Relaxed structures from a DFT study of these cases:
- a 2-atom Mo cluster on α-cristobalite SiO2(101) with 4.9 NH2 per nm²
- a single Mo adatom on α-cristobalite SiO2(101) with 4.9 NH2 per nm²
- a 3-atom Mo cluster on α-cristobalite SiO2(101) with 4.9 NH2 per nm²
- a 4-atom Mo cluster on α-cristobalite SiO2(101) with 4.9 NH2 per nm²
- a 5-atom Mo cluster on α-cristobalite SiO2(101) with 4.9 NH2 per nm²
- a 6-atom Mo cluster on α-cristobalite SiO2(101) with 4.9 NH2 per nm²

They can include metastable forms and reference structures, such as a clean host or a free molecule. Learned potentials proposed many of the starting structures, and made any amorphous part.

A slab (H24MoN8O56Si32, net moment 6 μB), relaxed in r2SCAN+rVV10 with the first 40 atoms held:
121
Lattice="12.8567 0 0 -2.0524 12.6918 0 0 0 27.6" pbc="T T F"
H 7.08 2.814 2
H 3.353 5.987 2
H -0.375 9.16 2
H 8.755 12.333 2
H 1.73 0.184 2.474
H 10.859 3.357 2.474
H 7.132 6.53 2.474
H 3.405 9.703 2.474
O 5.86 1.102 3.332
O 2.133 4.275 3.332
O 11.262 7.448 3.332
O 7.535 10.621 3.332
Si 6.589 2.542 3.355
Si 2.862 5.715 3.355
Si -0.866 8.888 3.355
Si 8.264 12.061 3.355
Si 2.254 0.294 3.843
O 9.267 0.518 3.774
Si 11.383 3.467 3.843
O 5.539 3.691 3.774
Si 7.656 6.64 3.843
O 1.812 6.864 3.774
Si 3.929 9.813 3.843
O 10.941 10.037 3.774
O 0 2.816 3.898
O 9.129 5.989 3.898
O 5.402 9.162 3.898
O 1.675 12.335 3.898
Si 5.232 0.017 4.345
O 2.383 1.84 4.29
Si 1.505 3.19 4.345
O 11.512 5.013 4.29
Si 10.634 6.363 4.345
O 7.785 8.186 4.29
Si 6.907 9.536 4.345
O 4.058 11.359 4.29
O 7.806 2.578 4.414
O 4.078 5.75 4.414
O 0.351 8.923 4.414
O 9.48 12.096 4.414
Si 9.102 1.716 4.849
Si 1.645 8.065 4.848
Si 10.781 11.242 4.844
O 10.406 2.673 4.867
Si 5.377 4.892 4.856
O 6.681 5.849 4.866
O 2.956 9.013 4.869
O -0.773 12.195 4.866
O 5.271 0.658 5.823
O 1.548 3.837 5.82
O 10.645 6.98 5.841
O 6.966 10.155 5.837
O 8.9 1.105 6.331
O 1.393 7.5 6.34
O 10.591 10.665 6.337
O 5.191 4.333 6.361
Si 4.681 0.418 7.301
O 0.136 2.203 7.303
Si 0.944 3.603 7.294
Si 10.085 6.749 7.334
O 5.615 8.501 7.35
Si 6.365 9.934 7.313
O 1.863 11.684 7.325
O 9.289 5.347 7.403
O -0.066 4.811 7.647
O 5.327 11.12 7.644
O 3.65 1.606 7.656
O 9.076 7.952 7.728
Si 9.493 1.274 7.826
Si 1.995 7.661 7.829
Si -1.677 10.878 7.828
O 10.968 0.628 7.94
Si 5.747 4.496 7.876
O 3.467 6.996 7.863
O 7.226 3.87 8.01
O -0.221 10.199 7.969
O 9.615 2.834 8.219
O -1.535 12.435 8.237
O 5.831 6.057 8.32
Si 4.951 7.416 8.344
O 2.139 9.207 8.28
O 5.889 0.44 8.376
Si 12.474 1.087 8.353
O 2.138 3.601 8.381
Si 8.764 4.196 8.417
O 11.291 6.792 8.408
O 7.545 9.967 8.428
Si 1.302 10.594 8.381
Si 3.447 2.74 8.807
Si -0.261 5.918 8.82
Si 8.886 9.141 8.804
O 10.151 10.149 8.839
Si 5.135 12.256 8.796
O 8.508 0.505 8.86
O 4.75 3.701 8.868
O 1.046 6.881 8.882
N -0.193 1.73 9.92
N 4.934 8.097 9.935
N 1.524 11.239 9.944
N 9.055 4.664 10.033
H 4.971 9.117 9.985
H -0.382 2.717 10.067
H 1.343 12.229 10.086
N 3.21 2.009 10.327
N -0.505 5.184 10.332
N 4.888 11.507 10.307
H 8.517 5.432 10.443
N 8.697 8.447 10.377
H 4.164 7.785 10.519
H 2.24 1.899 10.598
H 11.387 5.083 10.626
H 9.435 7.785 10.6
H 3.915 11.416 10.581
H 12.348 1.19 10.712
H 9.027 3.903 10.7
H 1.191 10.709 10.736
H 3.768 2.337 11.101
H 0.107 5.401 11.103
H 8.691 9.13 11.129
H 5.459 11.786 11.089
Mo 6.717 7.091 11.349

A slab (H24MoN8O56Si32, net moment 6 μB), relaxed in r2SCAN+rVV10 with the first 40 atoms held:
121
Lattice="12.8567 0 0 -2.0524 12.6918 0 0 0 27.6" pbc="T T F"
H 7.08 2.814 2
H 3.353 5.987 2
H -0.375 9.16 2
H 8.755 12.333 2
H 1.73 0.184 2.474
H 10.859 3.357 2.474
H 7.132 6.53 2.474
H 3.405 9.703 2.474
O 5.86 1.102 3.332
O 2.133 4.275 3.332
O 11.262 7.448 3.332
O 7.535 10.621 3.332
Si 6.589 2.542 3.355
Si 2.862 5.715 3.355
Si -0.866 8.888 3.355
Si 8.264 12.061 3.355
Si 2.254 0.294 3.843
O 9.267 0.518 3.774
Si 11.383 3.467 3.843
O 5.539 3.691 3.774
Si 7.656 6.64 3.843
O 1.812 6.864 3.774
Si 3.929 9.813 3.843
O 10.941 10.037 3.774
O 0 2.816 3.898
O 9.129 5.989 3.898
O 5.402 9.162 3.898
O 1.675 12.335 3.898
Si 5.232 0.017 4.345
O 2.383 1.84 4.29
Si 1.505 3.19 4.345
O 11.512 5.013 4.29
Si 10.634 6.363 4.345
O 7.785 8.186 4.29
Si 6.907 9.536 4.345
O 4.058 11.359 4.29
O 7.806 2.578 4.414
O 4.078 5.75 4.414
O 0.351 8.923 4.414
O 9.48 12.096 4.414
Si 10.779 11.24 4.848
Si 9.103 1.717 4.852
O 10.406 2.675 4.867
Si 5.376 4.892 4.852
O 6.681 5.847 4.867
Si 1.65 8.064 4.853
O 2.955 9.02 4.867
O -0.773 12.193 4.867
O 5.269 0.652 5.825
O 1.547 3.835 5.82
O 10.63 7.004 5.833
O 6.936 10.188 5.816
O 8.911 1.127 6.345
O 10.585 10.664 6.346
O 5.181 4.319 6.351
O 1.456 7.491 6.351
Si 4.682 0.425 7.308
O 0.165 2.183 7.314
Si 0.952 3.596 7.296
Si 10.089 6.756 7.329
Si 6.35 9.957 7.294
O 9.317 5.337 7.378
O 5.627 8.514 7.351
O 1.866 11.693 7.357
O 3.654 1.62 7.649
O -0.08 4.787 7.645
O 5.3 11.126 7.652
Si 9.497 1.284 7.846
O 9.049 7.922 7.768
Si -1.669 10.862 7.835
Si 5.76 4.481 7.853
O 3.528 7.024 7.95
Si 2.047 7.659 7.851
O 10.973 0.646 7.963
O 7.235 3.832 7.963
O -0.212 10.189 7.955
O 9.61 2.84 8.276
O 5.89 6.034 8.292
O 2.154 9.211 8.289
O 7.583 10.037 8.341
O -1.544 12.413 8.26
O 5.894 0.468 8.377
Si 12.488 1.081 8.372
O 2.152 3.617 8.376
Si 8.755 4.206 8.391
O 11.318 6.806 8.377
Si 5.042 7.413 8.387
Si 1.304 10.586 8.398
Si 3.456 2.75 8.802
Si -0.241 5.915 8.802
Si 8.868 9.165 8.787
Si 5.127 12.267 8.801
O 8.509 0.504 8.867
O 4.769 3.705 8.871
O 1.072 6.859 8.867
O 10.177 10.106 8.858
N -0.159 1.724 9.934
N 8.981 4.782 9.984
N 5.252 8.045 9.958
N 1.499 11.208 9.972
H -0.314 2.716 10.088
H 5.088 9.038 10.097
H 1.296 12.192 10.124
H 8.705 5.728 10.209
N 3.211 2.02 10.32
N -0.487 5.167 10.316
N 4.885 11.529 10.319
N 8.651 8.555 10.395
H 11.398 4.962 10.529
H 7.81 7.983 10.466
H 2.241 1.909 10.593
H 3.912 11.374 10.563
H 12.393 1.188 10.734
H 8.743 4.168 10.75
H 4.868 7.525 10.734
H 1.146 10.655 10.743
H 3.78 2.312 11.099
H -0.044 5.594 11.12
H 8.517 9.31 11.064
H 5.4 11.885 11.109
Mo 10.979 8.026 11.36

A slab (H24MoN8O56Si32, net moment 6 μB), relaxed in r2SCAN+rVV10 with the first 40 atoms held:
121
Lattice="12.8567 0 0 -2.0524 12.6918 0 0 0 27.6" pbc="T T F"
H 7.08 2.814 2
H 3.353 5.987 2
H -0.375 9.16 2
H 8.755 12.333 2
H 1.73 0.184 2.474
H 10.859 3.357 2.474
H 7.132 6.53 2.474
H 3.405 9.703 2.474
O 5.86 1.102 3.332
O 2.133 4.275 3.332
O 11.262 7.448 3.332
O 7.535 10.621 3.332
Si 6.589 2.542 3.355
Si 2.862 5.715 3.355
Si -0.866 8.888 3.355
Si 8.264 12.061 3.355
Si 2.254 0.294 3.843
O 9.267 0.518 3.774
Si 11.383 3.467 3.843
O 5.539 3.691 3.774
Si 7.656 6.64 3.843
O 1.812 6.864 3.774
Si 3.929 9.813 3.843
O 10.941 10.037 3.774
O 0 2.816 3.898
O 9.129 5.989 3.898
O 5.402 9.162 3.898
O 1.675 12.335 3.898
Si 5.232 0.017 4.345
O 2.383 1.84 4.29
Si 1.505 3.19 4.345
O 11.512 5.013 4.29
Si 10.634 6.363 4.345
O 7.785 8.186 4.29
Si 6.907 9.536 4.345
O 4.058 11.359 4.29
O 7.806 2.578 4.414
O 4.078 5.75 4.414
O 0.351 8.923 4.414
O 9.48 12.096 4.414
Si 9.105 1.722 4.846
O 10.409 2.674 4.866
Si 5.376 4.891 4.851
O 6.679 5.848 4.865
Si 1.647 8.065 4.85
O 2.954 9.018 4.867
Si 10.78 11.238 4.853
O -0.773 12.193 4.865
O 5.26 0.661 5.819
O 1.551 3.828 5.824
O 10.671 6.994 5.826
O 6.914 10.164 5.836
O 8.907 1.143 6.341
O 5.179 4.311 6.345
O 1.43 7.501 6.348
O 10.594 10.669 6.354
Si 4.665 0.423 7.292
O 0.194 2.166 7.325
Si 0.959 3.591 7.302
O 9.3 5.344 7.342
Si 10.081 6.758 7.306
Si 6.35 9.909 7.324
O 1.882 11.672 7.336
O 5.573 8.493 7.352
O -0.071 4.784 7.645
O 3.624 1.597 7.654
O 9.066 7.964 7.652
O 5.315 11.085 7.739
Si 9.511 1.323 7.83
Si 5.766 4.456 7.847
Si 2.02 7.644 7.846
O 10.977 0.666 7.937
O 7.241 3.814 7.945
O 3.494 6.991 7.918
Si -1.686 10.836 7.859
O -0.208 10.195 7.981
O 5.891 0.481 8.348
O 9.618 2.871 8.273
O 5.878 6.012 8.288
O 2.153 9.194 8.305
O -1.573 12.387 8.3
Si 12.488 1.075 8.38
O 2.158 3.618 8.385
Si 8.749 4.237 8.39
O 11.286 6.783 8.382
Si 5.006 7.368 8.37
O 7.56 9.947 8.393
Si 1.315 10.581 8.39
O 8.519 0.526 8.838
Si 3.452 2.735 8.808
Si -0.273 5.907 8.804
Si 8.873 9.088 8.809
Si 5.132 12.31 8.783
O 4.775 3.67 8.855
O 1.041 6.86 8.87
O 10.181 10.046 8.869
N -0.184 1.73 9.942
N 8.934 4.865 9.962
N 5.161 7.967 9.969
N 1.552 11.234 9.954
H -0.386 2.718 10.072
H 8.722 5.849 10.1
H 1.344 12.222 10.086
H 4.625 8.8 10.18
N 3.222 2.007 10.329
N -0.53 5.173 10.317
N 8.621 8.374 10.33
N 4.801 11.861 10.416
H 3.857 11.497 10.542
H 2.258 1.901 10.624
H 11.359 5.066 10.599
H 7.662 8.286 10.64
H 12.323 1.202 10.729
H 8.55 4.318 10.727
H 5.019 7.29 10.707
H 1.196 10.709 10.741
H 5.476 11.276 10.891
H 3.82 2.286 11.095
H 0.068 5.399 11.095
H 9.254 8.552 11.091
Mo 6.923 1.541 11.463

A slab (H24MoN8O56Si32, net moment 6 μB), relaxed in r2SCAN+rVV10 with the first 40 atoms held:
121
Lattice="12.8567 0 0 -2.0524 12.6918 0 0 0 27.6" pbc="T T F"
H 7.08 2.814 2
H 3.353 5.987 2
H -0.375 9.16 2
H 8.755 12.333 2
H 1.73 0.184 2.474
H 10.859 3.357 2.474
H 7.132 6.53 2.474
H 3.405 9.703 2.474
O 5.86 1.102 3.332
O 2.133 4.275 3.332
O 11.262 7.448 3.332
O 7.535 10.621 3.332
Si 6.589 2.542 3.355
Si 2.862 5.715 3.355
Si -0.866 8.888 3.355
Si 8.264 12.061 3.355
Si 2.254 0.294 3.843
O 9.267 0.518 3.774
Si 11.383 3.467 3.843
O 5.539 3.691 3.774
Si 7.656 6.64 3.843
O 1.812 6.864 3.774
Si 3.929 9.813 3.843
O 10.941 10.037 3.774
O 0 2.816 3.898
O 9.129 5.989 3.898
O 5.402 9.162 3.898
O 1.675 12.335 3.898
Si 5.232 0.017 4.345
O 2.383 1.84 4.29
Si 1.505 3.19 4.345
O 11.512 5.013 4.29
Si 10.634 6.363 4.345
O 7.785 8.186 4.29
Si 6.907 9.536 4.345
O 4.058 11.359 4.29
O 7.806 2.578 4.414
O 4.078 5.75 4.414
O 0.351 8.923 4.414
O 9.48 12.096 4.414
Si 5.374 4.891 4.847
Si 1.648 8.066 4.846
Si 10.78 11.24 4.848
Si 9.103 1.719 4.853
O 10.408 2.673 4.865
O 6.68 5.844 4.866
O 2.955 9.017 4.866
O -0.774 12.193 4.864
O 5.258 0.651 5.826
O 1.546 3.829 5.821
O 10.668 6.979 5.84
O 6.955 10.164 5.832
O 5.15 4.314 6.338
O 1.429 7.499 6.341
O 10.588 10.663 6.343
O 8.906 1.151 6.353
Si 4.674 0.408 7.307
O 0.186 2.166 7.324
Si 0.962 3.586 7.3
O 9.316 5.295 7.33
Si 10.094 6.712 7.321
O 5.595 8.473 7.289
Si 6.346 9.909 7.301
O 1.843 11.681 7.334
O 3.652 1.598 7.679
O -0.064 4.779 7.654
O 9.066 7.895 7.715
O 5.306 11.085 7.658
Si 5.754 4.459 7.83
Si 2.012 7.663 7.837
Si -1.7 10.836 7.847
Si 9.485 1.288 7.859
O 7.224 3.804 7.893
O 3.493 7.019 7.915
O 10.966 0.661 7.955
O -0.231 10.181 7.982
O 9.584 2.834 8.333
O 5.895 6.021 8.255
Si 5.014 7.374 8.324
O 2.141 9.209 8.291
O -1.578 12.387 8.286
O 5.892 0.424 8.368
Si 12.483 1.073 8.378
O 2.17 3.62 8.369
Si 8.724 4.203 8.371
O 11.279 6.738 8.421
O 7.532 9.926 8.405
Si 1.29 10.588 8.393
Si 3.46 2.744 8.818
Si -0.253 5.89 8.827
Si 8.851 9.074 8.8
O 10.137 10.06 8.836
Si 5.127 12.232 8.801
O 8.505 0.473 8.859
O 4.776 3.696 8.866
O 1.046 6.866 8.857
N -0.169 1.725 9.938
N 8.839 4.861 9.945
N 5.073 7.916 9.968
N 1.517 11.229 9.955
H -0.352 2.714 10.081
H 8.374 5.751 10.09
H 4.792 8.886 10.111
H 1.339 12.217 10.11
N 3.22 2.028 10.346
N 8.551 8.358 10.332
N 4.875 11.509 10.324
N -0.453 5.175 10.35
H 6.008 7.82 10.361
H 2.238 1.893 10.57
H 3.898 11.4 10.577
H 12.38 1.191 10.737
H 8.611 4.242 10.712
H 11.471 5.127 10.735
H 9.33 7.836 10.714
H 1.207 10.688 10.75
H 8.218 8.992 11.048
H 3.683 2.472 11.127
H 0.261 5.299 11.058
H 5.41 11.848 11.108
Mo 3.442 6.409 11.229

A slab (H24MoN8O56Si32, net moment 6 μB), relaxed in PBEsol with the first 40 atoms held:
121
Lattice="12.8567 0 0 -2.0524 12.6918 0 0 0 27.6" pbc="T T F"
H 7.08 2.814 2
H 3.353 5.987 2
H -0.375 9.16 2
H 8.755 12.333 2
H 1.73 0.184 2.474
H 10.859 3.357 2.474
H 7.132 6.53 2.474
H 3.405 9.703 2.474
O 5.86 1.102 3.332
O 2.133 4.275 3.332
O 11.262 7.448 3.332
O 7.535 10.621 3.332
Si 6.589 2.542 3.355
Si 2.862 5.715 3.355
Si -0.866 8.888 3.355
Si 8.264 12.061 3.355
Si 2.254 0.294 3.843
O 9.267 0.518 3.774
Si 11.383 3.467 3.843
O 5.539 3.691 3.774
Si 7.656 6.64 3.843
O 1.812 6.864 3.774
Si 3.929 9.813 3.843
O 10.941 10.037 3.774
O 0 2.816 3.898
O 9.129 5.989 3.898
O 5.402 9.162 3.898
O 1.675 12.335 3.898
Si 5.232 0.017 4.345
O 2.383 1.84 4.29
Si 1.505 3.19 4.345
O 11.512 5.013 4.29
Si 10.634 6.363 4.345
O 7.785 8.186 4.29
Si 6.907 9.536 4.345
O 4.058 11.359 4.29
O 7.806 2.578 4.414
O 4.078 5.75 4.414
O 0.351 8.923 4.414
O 9.48 12.096 4.414
Si 9.108 1.721 4.861
O 10.415 2.675 4.882
Si 5.378 4.89 4.865
O 6.685 5.85 4.882
Si 1.65 8.064 4.867
O 2.961 9.019 4.883
Si 10.783 11.237 4.869
O -0.766 12.193 4.881
O 5.265 0.66 5.826
O 1.554 3.824 5.833
O 10.671 6.99 5.835
O 6.897 10.161 5.849
O 8.912 1.155 6.37
O 5.18 4.318 6.372
O 1.435 7.522 6.383
O 10.598 10.688 6.389
Si 4.649 0.432 7.298
Si 0.946 3.598 7.313
Si 10.066 6.77 7.317
Si 6.333 9.926 7.348
O 0.171 2.173 7.35
O 9.264 5.362 7.37
O 5.546 8.508 7.404
O 1.869 11.675 7.36
O 3.599 1.615 7.628
O -0.085 4.807 7.63
O 9.054 7.996 7.634
O 5.299 11.112 7.766
Si 9.494 1.351 7.876
Si 5.744 4.464 7.892
Si 1.995 7.665 7.904
Si -1.706 10.86 7.912
O 10.958 0.683 8.026
O 7.221 3.82 8.022
O 3.47 7.003 8.011
O -0.226 10.216 8.066
O 9.613 2.901 8.324
O 5.858 6.02 8.348
O 5.868 0.519 8.37
Si 12.476 1.109 8.449
O 2.136 3.634 8.416
O 11.264 6.802 8.409
Si 4.992 7.387 8.441
O 2.133 9.212 8.389
O 7.546 9.974 8.422
O -1.591 12.41 8.377
Si 8.733 4.267 8.452
Si 1.305 10.614 8.458
Si 3.425 2.723 8.82
Si -0.3 5.9 8.822
Si 8.854 9.088 8.827
Si 5.104 12.337 8.82
O 8.493 0.559 8.893
O 4.748 3.667 8.901
O 1.008 6.869 8.925
O 10.159 10.058 8.925
N -0.154 1.797 9.999
N 8.955 4.905 10.023
N 5.196 7.984 10.045
N 1.581 11.308 10.006
H -0.338 2.808 10.1
H 8.754 5.907 10.148
H 1.372 12.316 10.106
H 4.697 8.854 10.245
N 3.166 1.928 10.314
N -0.596 5.1 10.306
N 8.569 8.308 10.322
H 11.257 5.007 10.519
H 3.74 11.544 10.52
N 4.717 11.889 10.452
H 2.171 1.853 10.566
H 7.576 8.228 10.57
H 12.318 1.296 10.799
H 8.542 4.363 10.791
H 4.997 7.31 10.786
H 1.202 10.806 10.81
H 5.362 11.263 10.94
H 3.741 2.213 11.11
H -0.068 5.386 11.128
H 9.142 8.548 11.127
Mo 6.876 1.488 11.492

A slab (H24MoN8O56Si32, net moment 6 μB), relaxed in rev-vdW-DF2 with the first 40 atoms held:
121
Lattice="12.8567 0 0 -2.0524 12.6918 0 0 0 27.6" pbc="T T F"
H 7.08 2.814 2
H 3.353 5.987 2
H -0.375 9.16 2
H 8.755 12.333 2
H 1.73 0.184 2.474
H 10.859 3.357 2.474
H 7.132 6.53 2.474
H 3.405 9.703 2.474
O 5.86 1.102 3.332
O 2.133 4.275 3.332
O 11.262 7.448 3.332
O 7.535 10.621 3.332
Si 6.589 2.542 3.355
Si 2.862 5.715 3.355
Si -0.866 8.888 3.355
Si 8.264 12.061 3.355
Si 2.254 0.294 3.843
O 9.267 0.518 3.774
Si 11.383 3.467 3.843
O 5.539 3.691 3.774
Si 7.656 6.64 3.843
O 1.812 6.864 3.774
Si 3.929 9.813 3.843
O 10.941 10.037 3.774
O 0 2.816 3.898
O 9.129 5.989 3.898
O 5.402 9.162 3.898
O 1.675 12.335 3.898
Si 5.232 0.017 4.345
O 2.383 1.84 4.29
Si 1.505 3.19 4.345
O 11.512 5.013 4.29
Si 10.634 6.363 4.345
O 7.785 8.186 4.29
Si 6.907 9.536 4.345
O 4.058 11.359 4.29
O 7.806 2.578 4.414
O 4.078 5.75 4.414
O 0.351 8.923 4.414
O 9.48 12.096 4.414
Si 9.106 1.718 4.865
O 10.417 2.675 4.892
Si 5.377 4.887 4.87
O 6.687 5.849 4.892
Si 1.648 8.061 4.87
O 2.962 9.019 4.893
Si 10.781 11.234 4.872
O -0.765 12.193 4.892
O 5.263 0.668 5.83
O 1.552 3.834 5.834
O 10.672 7.001 5.837
O 6.911 10.17 5.848
O 8.898 1.13 6.367
O 5.169 4.297 6.371
O 1.42 7.491 6.376
O 10.585 10.658 6.382
Si 4.657 0.426 7.309
O 0.195 2.153 7.348
Si 0.951 3.594 7.319
Si 10.073 6.762 7.323
Si 6.34 9.915 7.344
O 9.297 5.334 7.363
O 5.57 8.483 7.379
O 1.883 11.66 7.359
O 3.596 1.598 7.663
O -0.099 4.786 7.657
O 9.037 7.968 7.663
O 5.286 11.088 7.76
Si 9.517 1.306 7.863
Si 5.77 4.436 7.88
O 3.498 6.948 7.947
Si 2.024 7.626 7.883
Si -1.681 10.818 7.894
O 10.984 0.625 7.966
O 7.247 3.771 7.972
O -0.202 10.153 8.011
O 9.652 2.86 8.315
O 5.908 5.998 8.332
O -1.541 12.375 8.348
O 5.88 0.507 8.383
Si 12.496 1.061 8.421
O 2.147 3.64 8.422
Si 8.756 4.223 8.428
O 11.274 6.805 8.418
Si 5.012 7.352 8.41
O 2.184 9.181 8.355
O 7.548 9.971 8.431
Si 1.323 10.568 8.431
Si 3.435 2.728 8.843
Si -0.29 5.901 8.84
Si 8.857 9.084 8.845
Si 5.116 12.313 8.824
O 8.523 0.518 8.892
O 4.776 3.656 8.908
O 1.04 6.848 8.924
O 10.181 10.035 8.923
N -0.183 1.723 9.993
N 8.933 4.853 10.011
N 5.162 7.952 10.021
N 1.552 11.23 10.004
H -0.398 2.719 10.12
H 1.33 12.226 10.133
H 8.707 5.844 10.151
H 4.624 8.795 10.23
N -0.565 5.14 10.349
N 3.189 1.973 10.36
N 8.587 8.343 10.364
N 4.768 11.862 10.463
H 2.209 1.876 10.64
H 11.306 5.04 10.612
H 3.811 11.497 10.576
H 7.612 8.265 10.657
H 12.309 1.186 10.778
H 8.538 4.293 10.774
H 5.003 7.265 10.759
H 1.184 10.696 10.791
H 5.442 11.265 10.945
H 3.781 2.257 11.141
H 0.016 5.388 11.145
H 9.208 8.542 11.142
Mo 6.924 1.534 11.537

A slab (H24Mo2N8O56Si32), relaxed in r2SCAN+rVV10 with the first 40 atoms held:
122
Lattice="12.8567 0 0 -2.0524 12.6918 0 0 0 27.6" pbc="T T F"
H 7.08 2.814 2
H 3.353 5.987 2
H -0.375 9.16 2
H 8.755 12.333 2
H 1.73 0.184 2.474
H 10.859 3.357 2.474
H 7.132 6.53 2.474
H 3.405 9.703 2.474
O 5.86 1.102 3.332
O 2.133 4.275 3.332
O 11.262 7.448 3.332
O 7.535 10.621 3.332
Si 6.589 2.542 3.355
Si 2.862 5.715 3.355
Si -0.866 8.888 3.355
Si 8.264 12.061 3.355
Si 2.254 0.294 3.843
O 9.267 0.518 3.774
Si 11.383 3.467 3.843
O 5.539 3.691 3.774
Si 7.656 6.64 3.843
O 1.812 6.864 3.774
Si 3.929 9.813 3.843
O 10.941 10.037 3.774
O 0 2.816 3.898
O 9.129 5.989 3.898
O 5.402 9.162 3.898
O 1.675 12.335 3.898
Si 5.232 0.017 4.345
O 2.383 1.84 4.29
Si 1.505 3.19 4.345
O 11.512 5.013 4.29
Si 10.634 6.363 4.345
O 7.785 8.186 4.29
Si 6.907 9.536 4.345
O 4.058 11.359 4.29
O 7.806 2.578 4.414
O 4.078 5.75 4.414
O 0.351 8.923 4.414
O 9.48 12.096 4.414
Si 9.102 1.718 4.849
Si 5.379 4.897 4.834
Si 1.651 8.066 4.849
O 10.408 2.672 4.865
O 6.683 5.848 4.865
O 2.952 9.023 4.863
Si 10.776 11.239 4.851
O -0.774 12.191 4.865
O 5.255 0.646 5.831
O 10.675 6.977 5.837
O 6.936 10.177 5.822
O 1.542 3.792 5.85
O 8.886 1.14 6.341
O 5.175 4.298 6.312
O 1.47 7.482 6.341
O 10.562 10.671 6.348
Si 4.699 0.375 7.317
O 0.193 2.1 7.332
Si 0.954 3.523 7.327
Si 10.087 6.731 7.317
O 5.56 8.527 7.321
Si 6.359 9.932 7.307
O 1.865 11.652 7.334
O 9.352 5.29 7.35
O 3.662 1.551 7.724
O -0.07 4.702 7.73
O 9.041 7.903 7.669
O 5.34 11.122 7.687
Si 9.496 1.272 7.832
Si 5.788 4.505 7.787
Si 2.058 7.63 7.842
Si -1.699 10.79 7.846
O 10.963 0.605 7.89
O 7.245 3.823 7.887
O -0.219 10.151 7.898
O 3.53 6.987 7.961
O 5.934 6.053 8.198
O 9.646 2.829 8.267
O 2.165 9.182 8.294
O -1.578 12.332 8.339
O 5.9 0.425 8.388
Si 12.46 1.007 8.374
O 2.129 3.54 8.449
Si 8.751 4.171 8.353
O 11.292 6.77 8.4
Si 5.052 7.405 8.372
O 7.579 9.939 8.363
Si 1.289 10.538 8.359
Si 3.484 2.739 8.802
O 4.749 3.756 8.778
Si -0.265 5.897 8.808
O 1.048 6.844 8.831
Si 8.86 9.052 8.81
Si 5.153 12.258 8.835
O 8.52 0.514 8.869
O 10.19 9.983 8.859
N 12.575 1.67 9.944
N 5.304 7.988 9.944
N 1.429 11.156 9.948
N 8.788 4.683 10.015
H 12.15 2.581 10.074
H 0.901 11.996 10.147
H 8.461 5.638 10.168
H 5.076 8.948 10.177
N -0.586 5.209 10.346
N 8.624 8.336 10.333
N 3.451 2.237 10.447
H 9.738 4.63 10.385
N 4.919 11.554 10.366
H 7.655 8.161 10.577
H 3.945 11.436 10.623
H 12.309 1.073 10.715
H 4.082 1.488 10.718
H 5.144 7.362 10.725
H 1.298 10.498 10.705
H 0.199 4.744 10.786
H 2.544 2.111 10.877
H 11.868 5.845 11.023
H 9.133 8.695 11.125
H 5.422 11.968 11.139
Mo 5.304 3.926 11.315
Mo 7.233 3.379 11.394

A slab (H24Mo2N8O56Si32), relaxed in r2SCAN+rVV10 with the first 40 atoms held:
122
Lattice="12.8567 0 0 -2.0524 12.6918 0 0 0 27.6" pbc="T T F"
H 7.08 2.814 2
H 3.353 5.987 2
H -0.375 9.16 2
H 8.755 12.333 2
H 1.73 0.184 2.474
H 10.859 3.357 2.474
H 7.132 6.53 2.474
H 3.405 9.703 2.474
O 5.86 1.102 3.332
O 2.133 4.275 3.332
O 11.262 7.448 3.332
O 7.535 10.621 3.332
Si 6.589 2.542 3.355
Si 2.862 5.715 3.355
Si -0.866 8.888 3.355
Si 8.264 12.061 3.355
Si 2.254 0.294 3.843
O 9.267 0.518 3.774
Si 11.383 3.467 3.843
O 5.539 3.691 3.774
Si 7.656 6.64 3.843
O 1.812 6.864 3.774
Si 3.929 9.813 3.843
O 10.941 10.037 3.774
O 0 2.816 3.898
O 9.129 5.989 3.898
O 5.402 9.162 3.898
O 1.675 12.335 3.898
Si 5.232 0.017 4.345
O 2.383 1.84 4.29
Si 1.505 3.19 4.345
O 11.512 5.013 4.29
Si 10.634 6.363 4.345
O 7.785 8.186 4.29
Si 6.907 9.536 4.345
O 4.058 11.359 4.29
O 7.806 2.578 4.414
O 4.078 5.75 4.414
O 0.351 8.923 4.414
O 9.48 12.096 4.414
Si 9.107 1.721 4.847
Si 1.646 8.061 4.847
O 10.409 2.676 4.866
Si 5.377 4.892 4.85
O 6.679 5.848 4.865
O 2.95 9.02 4.867
Si 10.781 11.237 4.855
O -0.774 12.196 4.865
O 5.19 0.664 5.833
O 1.534 3.87 5.798
O 10.684 6.998 5.823
O 6.936 10.17 5.832
O 8.929 1.141 6.343
O 5.197 4.308 6.347
O 1.438 7.447 6.326
O 10.62 10.661 6.356
O 0.328 2.13 7.327
Si 0.999 3.599 7.285
O 9.373 5.317 7.348
Si 10.127 6.745 7.311
O 5.608 8.476 7.321
Si 6.39 9.889 7.321
Si 4.716 0.397 7.353
O 1.946 11.647 7.423
O -0.087 4.719 7.687
O 9.094 7.926 7.677
Si 9.575 1.304 7.819
Si 5.827 4.47 7.831
Si 2.068 7.574 7.807
O 5.353 11.05 7.757
O 11.061 0.685 7.879
O 3.673 1.519 7.889
O 7.293 3.81 7.906
O 3.548 6.928 7.855
Si -1.634 10.803 7.855
O -0.157 10.16 7.961
O 2.208 9.123 8.24
O 6.013 0.48 8.309
O 9.662 2.846 8.283
O 2.266 3.714 8.275
O 5.957 6.023 8.266
Si 5.041 7.353 8.337
O -1.514 12.351 8.308
Si 12.569 1.049 8.362
Si 8.796 4.213 8.384
O 11.348 6.789 8.368
O 7.604 9.922 8.383
Si 1.37 10.499 8.41
O 8.636 0.464 8.835
Si 3.5 2.825 8.829
Si -0.238 5.885 8.813
Si 8.914 9.069 8.818
Si 5.224 12.294 8.784
O 4.838 3.716 8.868
O 1.107 6.793 8.852
O 10.231 10.014 8.864
N -0.104 1.704 9.928
N 5.153 7.962 9.933
N 8.962 4.838 9.959
N 1.636 10.996 10.013
H -0.362 2.677 10.073
H 8.753 5.822 10.102
H 4.608 8.79 10.135
N -0.488 5.181 10.344
N 8.661 8.377 10.349
H 1.51 11.965 10.301
N 4.895 11.826 10.42
H 2.12 2.012 10.465
N 3.066 2.413 10.469
H 3.997 11.35 10.534
H 11.394 5.024 10.583
H 12.449 1.151 10.717
H 8.585 4.29 10.722
H 5.029 7.294 10.681
H 7.702 8.289 10.658
H 1.382 10.388 10.777
H 5.626 11.298 10.886
H 2.978 3.286 10.992
H 0.017 5.549 11.135
H 9.285 8.583 11.112
Mo 6.391 1.135 11.632
Mo 4.427 1.248 12.006
